Relaxed structures from a DFT study of AlHCl adsorbed on Al/Rh-terminated RhAl(110)

They can include metastable forms and reference structures, such as a clean host or a free molecule. Learned potentials proposed many of the starting structures, and made any amorphous part.

A slab (Al33ClHRh32), relaxed in rev-vdW-DF2 with the first 32 atoms held:
67
Lattice="10.3569 0 0 -3.4523 9.7646 0 0 0 22.5" pbc="T T F"
Rh 0.863 1.221 6
Al 3.452 1.221 6
Rh 6.042 1.221 6
Al 8.631 1.221 6
Al 0 3.662 6
Rh 2.589 3.662 6
Al 5.178 3.662 6
Rh 7.768 3.662 6
Rh -0.863 6.103 6
Al 1.726 6.103 6
Rh 4.315 6.103 6
Al 6.905 6.103 6
Al -1.726 8.544 6
Rh 0.863 8.544 6
Al 3.452 8.544 6
Rh 6.042 8.544 6
Al 0 0 8.114
Rh 2.589 0 8.114
Al 5.178 0 8.114
Rh 7.768 0 8.114
Rh -0.863 2.441 8.114
Al 1.726 2.441 8.114
Rh 4.315 2.441 8.114
Al 6.905 2.441 8.114
Al -1.726 4.882 8.114
Rh 0.863 4.882 8.114
Al 3.452 4.882 8.114
Rh 6.042 4.882 8.114
Rh -2.589 7.324 8.114
Al 0 7.324 8.114
Rh 2.589 7.324 8.114
Al 5.179 7.324 8.114
Rh 0.853 1.216 10.211
Al 3.452 1.224 10.237
Rh 6.038 1.22 10.181
Al 0.006 3.667 10.236
Rh 2.583 3.663 10.188
Al 5.174 3.665 10.244
Rh 7.767 3.666 10.181
Rh -0.853 6.094 10.182
Rh 4.312 6.109 10.188
Al 6.901 6.102 10.237
Al -1.719 8.539 10.24
Rh 0.875 8.537 10.182
Al 3.449 8.537 10.236
Rh 6.042 8.555 10.211
Al 8.627 1.224 10.256
Al 1.73 6.101 10.253
Rh 4.301 2.447 12.245
Rh 6.031 4.894 12.245
Rh -2.564 7.283 12.229
Rh -0.817 9.754 12.23
Rh 7.759 0.031 12.282
Rh 9.462 2.439 12.282
Rh 0.853 4.867 12.257
Rh 2.6 7.338 12.258
Al 6.872 2.465 12.417
Al 3.449 4.885 12.429
Al 0.016 7.312 12.406
Al 5.206 0.021 12.474
Al 1.699 2.424 12.459
Al 8.62 4.85 12.474
Al 5.185 7.355 12.459
Al -3.356 9.696 12.542
H 10.335 0.016 14.318
Al 8.884 1.041 14.284
Cl 8.349 1.421 16.288

A slab (Al33ClHRh32), relaxed in rev-vdW-DF2 with the first 32 atoms held:
67
Lattice="10.3569 0 0 -3.4523 9.7646 0 0 0 22.5" pbc="T T F"
Rh 0.863 1.221 6
Al 3.452 1.221 6
Rh 6.042 1.221 6
Al 8.631 1.221 6
Al 0 3.662 6
Rh 2.589 3.662 6
Al 5.178 3.662 6
Rh 7.768 3.662 6
Rh -0.863 6.103 6
Al 1.726 6.103 6
Rh 4.315 6.103 6
Al 6.905 6.103 6
Al -1.726 8.544 6
Rh 0.863 8.544 6
Al 3.452 8.544 6
Rh 6.042 8.544 6
Al 0 0 8.114
Rh 2.589 0 8.114
Al 5.178 0 8.114
Rh 7.768 0 8.114
Rh -0.863 2.441 8.114
Al 1.726 2.441 8.114
Rh 4.315 2.441 8.114
Al 6.905 2.441 8.114
Al -1.726 4.882 8.114
Rh 0.863 4.882 8.114
Al 3.452 4.882 8.114
Rh 6.042 4.882 8.114
Rh -2.589 7.324 8.114
Al 0 7.324 8.114
Rh 2.589 7.324 8.114
Al 5.179 7.324 8.114
Rh 0.869 1.22 10.181
Al 3.455 1.222 10.247
Rh 6.034 1.226 10.186
Al 8.627 1.224 10.241
Al -0.004 3.658 10.236
Rh 2.596 3.655 10.183
Rh 7.76 3.667 10.186
Rh -0.864 6.109 10.203
Al 1.728 6.102 10.242
Rh 4.324 6.098 10.183
Al 6.904 6.1 10.247
Rh 0.857 8.543 10.204
Al 3.454 8.549 10.236
Rh 6.044 8.539 10.181
Al 5.179 3.661 10.253
Al -1.724 8.543 10.263
Rh 7.755 0.007 12.241
Rh 9.483 2.45 12.241
Rh 0.874 4.847 12.227
Rh 2.626 7.325 12.227
Rh 4.304 2.43 12.261
Rh 6.048 4.897 12.261
Rh -2.571 7.351 12.304
Rh -0.883 9.738 12.304
Al 10.322 0.025 12.391
Al 6.903 2.443 12.438
Al 3.46 4.877 12.4
Al 1.718 2.399 12.473
Al -1.731 4.902 12.454
Al 5.216 7.346 12.473
Al 1.706 9.763 12.454
Al 0.061 7.28 12.551
Al -1.679 8.511 14.398
Cl 0.121 7.24 15.042
H -2.368 8.995 15.746

A slab (Al33ClHRh32), relaxed in rev-vdW-DF2 with the first 32 atoms held:
67
Lattice="10.3569 0 0 -3.4523 9.7646 0 0 0 22.5" pbc="T T F"
Rh 0.863 1.221 6
Al 3.452 1.221 6
Rh 6.042 1.221 6
Al 8.631 1.221 6
Al 0 3.662 6
Rh 2.589 3.662 6
Al 5.178 3.662 6
Rh 7.768 3.662 6
Rh -0.863 6.103 6
Al 1.726 6.103 6
Rh 4.315 6.103 6
Al 6.905 6.103 6
Al -1.726 8.544 6
Rh 0.863 8.544 6
Al 3.452 8.544 6
Rh 6.042 8.544 6
Al 0 0 8.114
Rh 2.589 0 8.114
Al 5.178 0 8.114
Rh 7.768 0 8.114
Rh -0.863 2.441 8.114
Al 1.726 2.441 8.114
Rh 4.315 2.441 8.114
Al 6.905 2.441 8.114
Al -1.726 4.882 8.114
Rh 0.863 4.882 8.114
Al 3.452 4.882 8.114
Rh 6.042 4.882 8.114
Rh -2.589 7.324 8.114
Al 0 7.324 8.114
Rh 2.589 7.324 8.114
Al 5.179 7.324 8.114
Rh 0.863 1.232 10.211
Al 3.458 1.216 10.241
Rh 6.053 1.214 10.182
Al 8.627 1.213 10.236
Rh 2.579 3.657 10.211
Al 5.179 3.665 10.238
Rh 7.764 3.66 10.181
Rh -0.863 6.107 10.181
Al 1.732 6.108 10.236
Rh 4.309 6.104 10.188
Al 6.9 6.106 10.245
Al -1.73 8.543 10.239
Rh 0.873 8.536 10.182
Rh 6.038 8.549 10.188
Al -0.004 3.665 10.257
Al 3.455 8.541 10.253
Rh 4.362 2.431 12.231
Rh 6.027 4.888 12.246
Rh 7.757 7.335 12.246
Rh -0.839 9.726 12.231
Rh 7.778 0.013 12.258
Rh -0.872 2.472 12.282
Rh 0.832 4.879 12.282
Rh 2.579 7.308 12.258
Al 8.598 4.905 12.419
Al 5.174 7.325 12.431
Al 1.743 9.752 12.407
Al 0.006 0.031 12.457
Al 1.82 2.376 12.538
Al 6.932 2.462 12.475
Al 3.426 4.866 12.459
Al -0.01 7.291 12.475
H 1.71 2.463 14.313
Al 0.249 3.483 14.282
Cl -0.283 3.86 16.288

A slab (Al33ClHRh32), relaxed in rev-vdW-DF2 with the first 32 atoms held:
67
Lattice="10.3569 0 0 -3.4523 9.7646 0 0 0 22.5" pbc="T T F"
Rh 0.863 1.221 6
Al 3.452 1.221 6
Rh 6.042 1.221 6
Al 8.631 1.221 6
Al 0 3.662 6
Rh 2.589 3.662 6
Al 5.178 3.662 6
Rh 7.768 3.662 6
Rh -0.863 6.103 6
Al 1.726 6.103 6
Rh 4.315 6.103 6
Al 6.905 6.103 6
Al -1.726 8.544 6
Rh 0.863 8.544 6
Al 3.452 8.544 6
Rh 6.042 8.544 6
Al 0 0 8.114
Rh 2.589 0 8.114
Al 5.178 0 8.114
Rh 7.768 0 8.114
Rh -0.863 2.441 8.114
Al 1.726 2.441 8.114
Rh 4.315 2.441 8.114
Al 6.905 2.441 8.114
Al -1.726 4.882 8.114
Rh 0.863 4.882 8.114
Al 3.452 4.882 8.114
Rh 6.042 4.882 8.114
Rh -2.589 7.324 8.114
Al 0 7.324 8.114
Rh 2.589 7.324 8.114
Al 5.179 7.324 8.114
Rh 0.875 1.206 10.187
Rh 6.024 1.234 10.203
Al 8.633 1.222 10.243
Rh 2.607 3.65 10.202
Al -0.003 3.662 10.243
Rh 7.76 3.668 10.181
Rh -0.864 6.103 10.187
Al 1.726 6.106 10.243
Rh 4.324 6.098 10.181
Al -1.737 8.529 10.244
Al 3.453 8.541 10.244
Rh 6.041 8.544 10.187
Rh 0.845 8.551 10.187
Al 3.461 1.232 10.267
Al 5.18 3.664 10.268
Al 6.908 6.108 10.252
Rh 7.773 0.005 12.246
Rh 9.481 2.445 12.243
Rh 0.866 4.889 12.246
Rh 2.597 7.313 12.243
Rh 2.602 0.018 12.326
Rh 4.316 2.442 12.35
Rh 6.051 4.896 12.258
Rh -2.58 7.336 12.261
Al 1.67 2.446 12.388
Al 6.925 2.441 12.406
Al -1.712 4.892 12.437
Al 3.445 4.902 12.405
Al 5.182 7.34 12.437
Al 1.748 9.714 12.39
Al 0.007 0.012 12.46
Al 0.008 7.334 12.461
Al 2.949 0.519 14.615
Cl 4.229 2.336 14.961
H -0.892 9.742 16.058

A slab (Al33ClHRh32), relaxed in rev-vdW-DF2 with the first 32 atoms held:
67
Lattice="10.3569 0 0 -3.4523 9.7646 0 0 0 22.5" pbc="T T F"
Rh 0.863 1.221 6
Al 3.452 1.221 6
Rh 6.042 1.221 6
Al 8.631 1.221 6
Al 0 3.662 6
Rh 2.589 3.662 6
Al 5.178 3.662 6
Rh 7.768 3.662 6
Rh -0.863 6.103 6
Al 1.726 6.103 6
Rh 4.315 6.103 6
Al 6.905 6.103 6
Al -1.726 8.544 6
Rh 0.863 8.544 6
Al 3.452 8.544 6
Rh 6.042 8.544 6
Al 0 0 8.114
Rh 2.589 0 8.114
Al 5.178 0 8.114
Rh 7.768 0 8.114
Rh -0.863 2.441 8.114
Al 1.726 2.441 8.114
Rh 4.315 2.441 8.114
Al 6.905 2.441 8.114
Al -1.726 4.882 8.114
Rh 0.863 4.882 8.114
Al 3.452 4.882 8.114
Rh 6.042 4.882 8.114
Rh -2.589 7.324 8.114
Al 0 7.324 8.114
Rh 2.589 7.324 8.114
Al 5.179 7.324 8.114
Rh 0.899 1.195 10.213
Rh 6.032 1.233 10.191
Al 8.631 1.22 10.241
Al -0.005 3.664 10.241
Rh 2.604 3.657 10.191
Al 5.187 3.674 10.247
Rh 7.763 3.665 10.186
Rh -0.87 6.108 10.182
Al 1.726 6.103 10.241
Rh 4.32 6.099 10.186
Al 3.456 8.54 10.241
Rh 6.049 8.539 10.183
Rh 0.827 8.569 10.212
Al 3.457 1.228 10.258
Al 6.901 6.098 10.26
Al -1.74 8.525 10.25
Rh 9.475 2.439 12.241
Rh 0.851 4.9 12.241
Rh 2.593 7.305 12.241
Rh 4.336 9.759 12.242
Rh 4.293 2.408 12.326
Rh 6.026 4.86 12.269
Rh 7.766 7.321 12.263
Al 10.336 0.01 12.44
Al 1.669 2.503 12.369
Al 8.626 4.871 12.437
Al 0.016 7.307 12.44
Al 5.169 7.315 12.437
Rh -0.885 9.735 12.436
Al 1.803 9.73 12.369
Al 6.893 2.426 12.484
Al 3.442 4.866 12.483
H -1.112 9.391 14.027
Al 3.51 1.299 14.287
Cl 3.52 1.292 16.386

A slab (Al33ClHRh32), relaxed in rev-vdW-DF2 with the first 32 atoms held:
67
Lattice="10.3569 0 0 -3.4523 9.7646 0 0 0 22.5" pbc="T T F"
Rh 0.863 1.221 6
Al 3.452 1.221 6
Rh 6.042 1.221 6
Al 8.631 1.221 6
Al 0 3.662 6
Rh 2.589 3.662 6
Al 5.178 3.662 6
Rh 7.768 3.662 6
Rh -0.863 6.103 6
Al 1.726 6.103 6
Rh 4.315 6.103 6
Al 6.905 6.103 6
Al -1.726 8.544 6
Rh 0.863 8.544 6
Al 3.452 8.544 6
Rh 6.042 8.544 6
Al 0 0 8.114
Rh 2.589 0 8.114
Al 5.178 0 8.114
Rh 7.768 0 8.114
Rh -0.863 2.441 8.114
Al 1.726 2.441 8.114
Rh 4.315 2.441 8.114
Al 6.905 2.441 8.114
Al -1.726 4.882 8.114
Rh 0.863 4.882 8.114
Al 3.452 4.882 8.114
Rh 6.042 4.882 8.114
Rh -2.589 7.324 8.114
Al 0 7.324 8.114
Rh 2.589 7.324 8.114
Al 5.179 7.324 8.114
Rh 0.859 1.224 10.186
Al 3.453 1.22 10.241
Rh 6.049 1.215 10.183
Al -0.009 3.65 10.247
Rh 2.574 3.666 10.191
Al 5.183 3.66 10.241
Rh 7.772 3.659 10.186
Rh -0.854 6.09 10.191
Rh 4.28 6.129 10.213
Al 6.904 6.103 10.241
Al -1.729 8.548 10.241
Rh 0.899 8.519 10.213
Rh 6.034 8.549 10.183
Al 8.635 1.226 10.259
Al 1.721 6.096 10.258
Al 3.466 8.563 10.25
Rh 2.586 0.019 12.241
Rh 4.327 2.423 12.242
Rh 6.06 4.885 12.241
Rh 7.747 7.328 12.242
Rh 7.77 0.003 12.263
Rh -0.848 2.463 12.268
Rh 0.886 4.915 12.326
Al 0.01 0.008 12.437
Al 5.163 0.016 12.44
Al 6.909 2.454 12.437
Al 3.51 4.821 12.369
Al 5.199 7.314 12.44
Al -0.078 7.358 12.369
Rh 2.61 7.354 12.435
Al 1.736 2.458 12.484
Al -1.714 4.897 12.484
H 2.856 7.686 14.027
Al 1.67 6.024 14.288
Cl 1.672 6.022 16.388
